Relaxed structures from a DFT study of Ge on Si's site at the 90° Shockley partial in Si (Fd-3m)

They can include metastable forms and reference structures, such as a clean host or a free molecule. Learned potentials proposed many of the starting structures, and made any amorphous part.

The defect in the dipole's cell (GeSi575, charge -2), relaxed in r2SCAN:
576
Lattice="18.8602 -18.9094 0.0129 21.0645 18.9094 -0.0214 0 0 15.3992" pbc="T T T"
Si 19.635 -16.147 0.018
Si 21.824 -15.345 0.019
Si 15.06 -12.997 0.015
Si 21.731 -12.988 0.013
Si 17.281 -12.202 0.017
Si 23.917 -12.158 0.012
Si 10.541 -9.864 0.017
Si 17.247 -9.839 0.013
Si 23.887 -9.816 0.008
Si 19.472 -9.052 0.011
Si 19.5 -6.693 0.011
Si 26.11 -6.693 0
Si 8.258 -5.878 0.01
Si 15.055 -5.899 0.005
Si 21.725 -5.899 0.008
Si 28.325 -5.928 0.023
Si 28.364 -3.582 0.031
Si 15.16 -3.537 0.005
Si 21.828 -3.542 0.009
Si 3.676 -2.754 0.02
Si 17.426 -2.758 0.005
Si 24.06 -2.746 0
Si 17.743 -0.413 0.013
Si 1.077 0.399 0.029
Si 19.972 0.401 -0.005
Si 20.27 2.747 0.008
Si 34.01 2.706 0.018
Si 7.341 2.794 0.001
Si 13.755 2.888 0.017
Si 36.218 3.549 0.006
Si 15.966 3.597 0.007
Si 22.512 3.55 0.008
Si 29.357 5.832 0.023
Si 16.023 5.934 0.009
Si 22.626 5.907 0.004
Si 31.599 6.646 0.001
Si 18.234 6.707 0.003
Si 24.865 6.687 0.007
Si 11.639 9.062 -0.01
Si 18.25 9.054 0.005
Si 24.896 9.052 0.004
Si 13.846 9.823 0.025
Si 20.457 9.85 -0.001
Si 27.128 9.839 0.016
Si 20.419 12.206 -0.004
Si 27.103 12.213 0.003
Si 16.014 12.939 -0.011
Si 22.628 12.998 -0.005
Si 22.532 15.357 -0.007
Si 18.094 16.134 -0.011
Si 3.344 -0.394 0.08
Si 7.631 0.431 0.072
Si 29.322 3.435 0.056
Si 13.818 12.157 0.057
Si 30.581 -2.856 0.16
Si 13.357 0.605 0.262
Si 31.12 -0.613 0.668
Si 11.143 0.615 1.255
Si 33.326 -0.607 1.664
Si 11.718 -3.428 1.806
Si 10.585 2.867 1.759
Si 16.317 -16.145 1.943
Si 18.518 -15.344 1.945
Si 18.413 -12.987 1.939
Si 25.02 -12.956 1.923
Si 13.884 -12.255 1.938
Si 20.621 -12.196 1.937
Si 13.881 -9.864 1.93
Si 20.583 -9.84 1.933
Si 27.179 -9.816 1.906
Si 16.117 -9.063 1.939
Si 29.398 -9.094 1.926
Si 9.424 -9.039 1.944
Si 22.792 -9.038 1.934
Si 29.388 -6.774 1.933
Si 16.152 -6.69 1.941
Si 22.815 -6.688 1.932
Si 9.431 -6.637 1.931
Si 18.395 -5.907 1.937
Si 25.03 -5.904 1.926
Si 11.678 -5.826 1.87
Si 25.115 -3.551 1.927
Si 4.832 -3.529 1.949
Si 18.503 -3.547 1.94
Si 33.735 -2.898 1.929
Si 14.05 -2.705 1.909
Si 20.747 -2.748 1.93
Si 21.04 -0.399 1.913
Si 27.59 -0.422 1.885
Si 23.303 0.399 1.863
Si 37.701 0.403 1.915
Si 16.981 2.75 1.938
Si 23.623 2.744 1.919
Si 4.074 2.764 1.934
Si 32.72 3.387 1.932
Si 19.204 3.545 1.934
Si 25.91 3.499 1.915
Si 6.226 3.611 1.905
Si 12.721 3.725 1.921
Si 32.711 5.801 1.922
Si 19.307 5.899 1.93
Si 25.99 5.873 1.921
Si 12.74 6.033 1.93
Si 14.956 6.734 1.934
Si 21.529 6.701 1.929
Si 8.34 6.77 1.862
Si 28.263 9.032 1.939
Si 14.953 9.063 1.945
Si 21.559 9.06 1.927
Si 17.153 9.845 1.929
Si 23.782 9.851 1.926
Si 17.112 12.189 1.927
Si 23.754 12.215 1.924
Si 19.304 12.989 1.922
Si 25.977 13.014 1.928
Si 19.203 15.34 1.915
Si 21.39 16.145 1.916
Si 21.074 18.504 1.926
Si 31.583 -6.013 2.021
Si 27.333 -2.78 1.957
Si 7.057 -2.702 1.957
Si 14.539 -0.381 2.007
Si 4.477 0.417 2
Si 16.754 0.398 1.961
Si 30.372 2.648 2.038
Si 28.245 6.636 1.961
Si 31.56 -3.688 2.092
Si 6.791 -0.336 2.107
Si 29.788 0.343 2.323
Si 11.243 -0.344 3.463
Si 34.241 0.336 3.679
Si 9.473 3.684 3.693
Si 26.079 -9.065 3.839
Si 12.765 -9.031 3.846
Si 26.076 -6.736 3.85
Si 12.784 -6.635 3.824
Si 24.049 -2.752 3.847
Si 10.659 -2.649 3.753
Si 24.277 -0.4 3.823
Si 36.556 -0.416 3.785
Si 1.097 0.407 3.846
Si 26.492 0.379 3.777
Si 33.975 2.703 3.829
Si 13.698 2.778 3.827
Si 22.527 3.545 3.845
Si 36.199 3.531 3.836
Si 22.636 5.906 3.848
Si 9.45 6.009 3.764
Si 24.878 6.689 3.844
Si 24.912 9.063 3.846
Si 20.41 12.196 3.848
Si 27.145 12.256 3.847
Si 22.617 12.989 3.846
Si 22.514 15.345 3.841
Si 18.098 16.146 3.838
Si 19.643 -16.144 3.869
Si 21.829 -15.339 3.87
Si 15.052 -13.012 3.858
Si 21.727 -12.989 3.862
Si 17.276 -12.214 3.861
Si 23.92 -12.19 3.857
Si 10.54 -9.87 3.863
Si 17.247 -9.85 3.859
Si 23.879 -9.847 3.855
Si 19.471 -9.06 3.858
Si 19.502 -6.701 3.856
Si 28.293 -6.036 3.854
Si 15.04 -5.873 3.863
Si 21.724 -5.901 3.855
Si 8.319 -5.801 3.864
Si 28.31 -3.727 3.863
Si 34.806 -3.612 3.88
Si 15.12 -3.5 3.869
Si 21.825 -3.547 3.851
Si 8.311 -3.386 3.854
Si 3.651 -2.762 3.864
Si 17.406 -2.746 3.865
Si 3.331 -0.402 3.87
Si 17.728 -0.401 3.922
Si 13.441 0.42 3.899
Si 19.99 0.397 3.872
Si 20.284 2.745 3.855
Si 26.98 2.704 3.876
Si 7.297 2.896 3.856
Si 15.915 3.549 3.857
Si 29.351 5.826 3.915
Si 16.002 5.901 3.858
Si 31.598 6.638 3.855
Si 18.217 6.686 3.852
Si 11.645 6.771 3.851
Si 18.24 9.037 3.85
Si 11.634 9.092 3.858
Si 13.854 9.813 3.878
Si 20.447 9.84 3.852
Si 27.148 9.864 3.855
Si 13.833 12.136 3.91
Si 16.012 12.955 3.862
Si 30.447 -2.869 4.025
Si 29.312 3.428 3.981
Si 7.707 0.605 4.124
Si 29.889 -0.617 4.53
Si 9.913 0.607 5.123
Si 27.674 -0.607 5.522
Si 10.451 2.852 5.626
Si 11.709 -3.437 5.738
Si 33.4 -0.431 5.713
Si 37.688 0.396 5.705
Si 8.354 6.751 5.714
Si 21.095 18.512 5.743
Si 16.292 -16.154 5.786
Si 18.501 -15.355 5.791
Si 18.403 -12.997 5.789
Si 25.019 -12.941 5.796
Si 13.926 -12.209 5.783
Si 20.613 -12.205 5.788
Si 20.573 -9.85 5.786
Si 13.9 -9.835 5.771
Si 27.186 -9.825 5.759
Si 16.133 -9.052 5.781
Si 22.782 -9.055 5.779
Si 29.393 -9.064 5.794
Si 9.423 -9.044 5.789
Si 16.164 -6.687 5.778
Si 22.798 -6.708 5.781
Si 29.384 -6.741 5.802
Si 9.43 -6.645 5.785
Si 31.591 -6.003 5.843
Si 18.404 -5.908 5.78
Si 25.009 -5.936 5.775
Si 11.673 -5.833 5.762
Si 18.514 -3.552 5.779
Si 25.065 -3.6 5.778
Si 4.817 -3.546 5.78
Si 27.277 -2.89 5.767
Si 33.691 -2.795 5.783
Si 7.027 -2.705 5.77
Si 14.013 -2.699 5.818
Si 20.758 -2.749 5.778
Si 21.058 -0.404 5.79
Si 4.317 0.411 5.822
Si 16.594 0.404 5.844
Si 23.288 0.41 5.771
Si 16.97 2.744 5.784
Si 4.077 2.776 5.783
Si 23.603 2.755 5.78
Si 19.201 3.539 5.775
Si 25.869 3.535 5.779
Si 32.844 3.506 5.786
Si 6.235 3.633 5.8
Si 12.668 3.579 5.754
Si 12.708 5.925 5.762
Si 19.306 5.897 5.776
Si 25.974 5.898 5.78
Si 32.772 5.88 5.775
Si 14.922 6.69 5.784
Si 21.531 6.692 5.773
Si 28.225 6.67 5.81
Si 14.937 9.031 5.799
Si 21.559 9.052 5.773
Si 28.256 9.053 5.787
Si 17.145 9.814 5.776
Si 23.783 9.84 5.772
Si 17.115 12.156 5.773
Si 23.75 12.204 5.768
Si 19.3 12.988 5.771
Si 25.97 13 5.769
Si 19.207 15.346 5.766
Si 21.396 16.149 5.767
Si 31.564 -3.68 5.896
Si 6.527 -0.37 5.883
Si 14.275 -0.34 5.945
Si 30.62 2.679 5.886
Si 31.214 0.369 6.173
Si 9.817 -0.37 7.31
Si 26.755 0.338 7.538
Si 10.41 -2.679 7.596
Si 24.436 -0.407 7.639
Si 34.505 0.37 7.601
Si 9.469 3.676 7.586
Si 9.442 6 7.641
Si 19.635 -16.147 7.718
Si 21.824 -15.345 7.719
Si 15.06 -12.997 7.714
Si 21.731 -12.988 7.713
Si 17.281 -12.202 7.716
Si 23.917 -12.158 7.712
Si 10.541 -9.864 7.716
Si 17.247 -9.838 7.712
Si 23.887 -9.816 7.708
Si 12.773 -9.053 7.697
Si 19.472 -9.052 7.711
Si 26.096 -9.034 7.685
Si 12.804 -6.67 7.675
Si 19.5 -6.693 7.71
Si 26.11 -6.693 7.7
Si 8.258 -5.878 7.709
Si 15.055 -5.899 7.705
Si 21.725 -5.899 7.707
Si 28.325 -5.928 7.722
Si 28.364 -3.582 7.729
Si 34.797 -3.634 7.684
Si 8.187 -3.505 7.698
Si 15.16 -3.537 7.704
Si 21.828 -3.541 7.708
Si 3.676 -2.753 7.719
Si 17.426 -2.758 7.704
Si 24.06 -2.746 7.699
Si 17.743 -0.413 7.712
Si 36.715 -0.41 7.663
Si 1.077 0.399 7.729
Si 19.972 0.401 7.693
Si 20.27 2.747 7.704
Si 27.017 2.697 7.666
Si 34.009 2.706 7.712
Si 7.341 2.794 7.701
Si 13.755 2.888 7.716
Si 29.322 3.435 7.741
Si 36.217 3.549 7.703
Si 15.966 3.597 7.706
Si 22.512 3.551 7.703
Si 29.357 5.833 7.722
Si 16.023 5.934 7.709
Si 22.626 5.907 7.703
Si 31.599 6.646 7.699
Si 11.648 6.739 7.682
Si 18.234 6.706 7.703
Si 24.865 6.687 7.706
Si 11.639 9.062 7.69
Si 18.25 9.053 7.704
Si 24.896 9.052 7.703
Si 13.847 9.823 7.725
Si 20.457 9.85 7.698
Si 27.128 9.839 7.712
Si 20.419 12.206 7.696
Si 27.103 12.213 7.7
Si 16.013 12.94 7.688
Si 22.628 12.998 7.695
Si 22.532 15.357 7.692
Si 18.094 16.134 7.689
Si 3.344 -0.394 7.78
Si 7.631 0.431 7.771
Si 13.818 12.157 7.757
Si 30.582 -2.858 7.856
Si 13.357 0.605 7.961
Si 31.121 -0.614 8.358
Si 11.143 0.615 8.954
Si 33.325 -0.606 9.36
Si 11.718 -3.428 9.505
Si 10.585 2.867 9.458
Si 16.315 -16.146 9.641
Si 18.517 -15.344 9.644
Si 18.413 -12.988 9.638
Si 25.02 -12.956 9.622
Si 13.884 -12.255 9.638
Si 20.62 -12.196 9.636
Si 13.881 -9.863 9.629
Si 20.583 -9.84 9.632
Si 27.179 -9.816 9.606
Si 16.118 -9.063 9.639
Si 29.398 -9.094 9.626
Si 9.424 -9.037 9.642
Si 22.791 -9.038 9.634
Si 29.388 -6.773 9.632
Si 16.152 -6.689 9.64
Si 22.814 -6.688 9.631
Si 9.431 -6.636 9.63
Si 18.395 -5.907 9.636
Si 25.03 -5.904 9.625
Si 11.678 -5.825 9.569
Si 25.115 -3.551 9.626
Si 4.832 -3.53 9.649
Si 18.502 -3.547 9.639
Si 33.735 -2.897 9.628
Si 14.05 -2.705 9.608
Si 20.747 -2.748 9.629
Si 21.039 -0.399 9.611
Si 27.591 -0.423 9.584
Si 23.302 0.398 9.561
Si 37.7 0.403 9.614
Si 16.982 2.75 9.636
Si 23.618 2.744 9.616
Si 4.073 2.764 9.633
Si 32.724 3.385 9.626
Si 19.205 3.545 9.633
Si 25.902 3.499 9.61
Si 6.226 3.611 9.605
Si 12.721 3.725 9.621
Si 32.71 5.801 9.62
Si 19.308 5.899 9.629
Si 25.989 5.874 9.621
Si 12.74 6.034 9.63
Si 14.956 6.734 9.634
Si 21.529 6.7 9.628
Si 8.34 6.77 9.561
Si 28.262 9.038 9.635
Si 14.953 9.063 9.645
Si 21.559 9.059 9.626
Si 17.153 9.845 9.629
Si 23.782 9.851 9.625
Si 17.112 12.189 9.627
Si 23.754 12.215 9.623
Si 19.304 12.989 9.622
Si 25.978 13.014 9.626
Si 19.203 15.34 9.614
Si 21.389 16.145 9.615
Si 21.074 18.504 9.625
Si 31.583 -6.011 9.721
Si 27.334 -2.781 9.656
Si 7.057 -2.702 9.656
Si 14.54 -0.38 9.707
Si 4.477 0.417 9.7
Si 16.754 0.398 9.66
Si 30.386 2.633 9.706
Si 28.243 6.644 9.656
Si 31.559 -3.686 9.791
Si 6.791 -0.336 9.807
Si 29.792 0.337 10.016
Si 11.243 -0.344 11.162
Si 34.239 0.335 11.379
Si 9.473 3.684 11.393
Si 26.079 -9.065 11.538
Si 12.768 -9.027 11.546
Si 26.076 -6.736 11.55
Si 12.786 -6.632 11.524
Si 24.047 -2.756 11.547
Si 10.659 -2.648 11.453
Si 24.271 -0.405 11.522
Si 36.554 -0.416 11.484
Si 1.097 0.407 11.546
Si 26.485 0.369 11.475
Si 33.973 2.702 11.528
Si 13.698 2.778 11.527
Si 22.526 3.545 11.545
Si 36.198 3.53 11.536
Si 22.635 5.906 11.548
Si 9.45 6.009 11.463
Si 24.877 6.69 11.544
Si 18.24 9.036 11.55
Si 24.912 9.064 11.545
Si 20.41 12.196 11.547
Si 27.145 12.257 11.547
Si 22.618 12.989 11.546
Si 22.514 15.345 11.54
Si 18.098 16.146 11.538
Si 19.642 -16.144 11.569
Si 21.828 -15.339 11.57
Si 15.051 -13.013 11.558
Si 21.727 -12.989 11.562
Si 17.275 -12.215 11.561
Si 23.92 -12.19 11.557
Si 10.544 -9.864 11.563
Si 17.247 -9.851 11.558
Si 23.878 -9.847 11.555
Si 19.471 -9.061 11.557
Si 19.501 -6.702 11.556
Si 28.293 -6.035 11.553
Si 15.042 -5.872 11.563
Si 21.723 -5.902 11.555
Si 8.319 -5.801 11.564
Si 28.311 -3.727 11.562
Si 34.806 -3.612 11.579
Si 15.12 -3.499 11.569
Si 21.823 -3.549 11.551
Si 8.311 -3.386 11.554
Si 3.651 -2.763 11.564
Si 17.407 -2.745 11.565
Si 3.331 -0.402 11.57
Si 17.728 -0.401 11.621
Si 13.441 0.42 11.599
Si 19.991 0.397 11.572
Si 20.283 2.745 11.554
Si 26.941 2.692 11.575
Si 7.297 2.896 11.556
Si 15.917 3.548 11.557
Si 16.002 5.901 11.558
Si 29.352 5.865 11.614
Si 31.603 6.646 11.554
Si 18.217 6.686 11.552
Si 11.645 6.771 11.551
Si 11.634 9.092 11.558
Si 13.854 9.814 11.578
Si 20.447 9.84 11.551
Si 27.148 9.866 11.555
Si 13.833 12.138 11.61
Si 16.012 12.954 11.561
Si 30.447 -2.866 11.725
Ge 29.31 3.429 11.687
Si 7.707 0.605 11.823
Si 29.889 -0.613 12.23
Si 9.913 0.607 12.822
Si 27.674 -0.607 13.222
Si 10.451 2.852 13.326
Si 11.709 -3.436 13.438
Si 33.403 -0.435 13.415
Si 37.687 0.396 13.404
Si 8.354 6.751 13.414
Si 21.094 18.512 13.442
Si 16.291 -16.154 13.486
Si 18.499 -15.356 13.492
Si 18.403 -12.997 13.489
Si 25.019 -12.941 13.495
Si 13.926 -12.208 13.483
Si 20.612 -12.206 13.488
Si 20.573 -9.85 13.485
Si 13.901 -9.834 13.47
Si 27.186 -9.825 13.459
Si 16.134 -9.051 13.481
Si 22.781 -9.055 13.479
Si 29.393 -9.064 13.493
Si 9.424 -9.043 13.49
Si 16.164 -6.686 13.478
Si 22.798 -6.709 13.481
Si 29.384 -6.74 13.501
Si 9.431 -6.645 13.485
Si 31.591 -6 13.543
Si 18.404 -5.908 13.48
Si 25.009 -5.936 13.475
Si 11.674 -5.832 13.462
Si 18.514 -3.552 13.479
Si 25.066 -3.6 13.477
Si 4.817 -3.546 13.48
Si 27.278 -2.89 13.467
Si 33.692 -2.797 13.484
Si 7.027 -2.705 13.47
Si 14.013 -2.699 13.518
Si 20.758 -2.749 13.478
Si 21.057 -0.404 13.491
Si 4.317 0.411 13.521
Si 16.595 0.404 13.544
Si 23.287 0.41 13.472
Si 16.971 2.744 13.484
Si 4.077 2.776 13.482
Si 23.597 2.756 13.483
Si 19.202 3.539 13.476
Si 25.86 3.535 13.484
Si 32.852 3.507 13.491
Si 6.235 3.633 13.499
Si 12.668 3.579 13.453
Si 12.708 5.925 13.461
Si 19.306 5.897 13.476
Si 25.974 5.899 13.479
Si 32.772 5.881 13.476
Si 14.922 6.691 13.484
Si 21.531 6.692 13.473
Si 28.223 6.678 13.514
Si 14.936 9.031 13.499
Si 21.559 9.051 13.473
Si 28.255 9.059 13.49
Si 17.145 9.814 13.476
Si 23.783 9.84 13.472
Si 17.115 12.157 13.472
Si 23.75 12.204 13.468
Si 19.3 12.988 13.471
Si 25.97 12.999 13.47
Si 19.207 15.346 13.465
Si 21.396 16.149 13.466
Si 31.563 -3.676 13.597
Si 6.527 -0.37 13.583
Si 14.275 -0.34 13.645
Si 30.641 2.667 13.621
Si 31.218 0.361 13.88
Si 9.817 -0.37 15.01
Si 26.755 0.338 15.238
Si 10.41 -2.679 15.296
Si 24.436 -0.407 15.339
Si 34.505 0.37 15.303
Si 9.469 3.676 15.286
Si 9.442 6 15.34
Si 12.773 -9.053 15.397
Si 26.096 -9.034 15.384
Si 12.804 -6.67 15.375
Si 34.797 -3.635 15.385
Si 8.187 -3.505 15.398
Si 36.715 -0.41 15.363
Si 27.017 2.697 15.365
Si 11.648 6.739 15.382
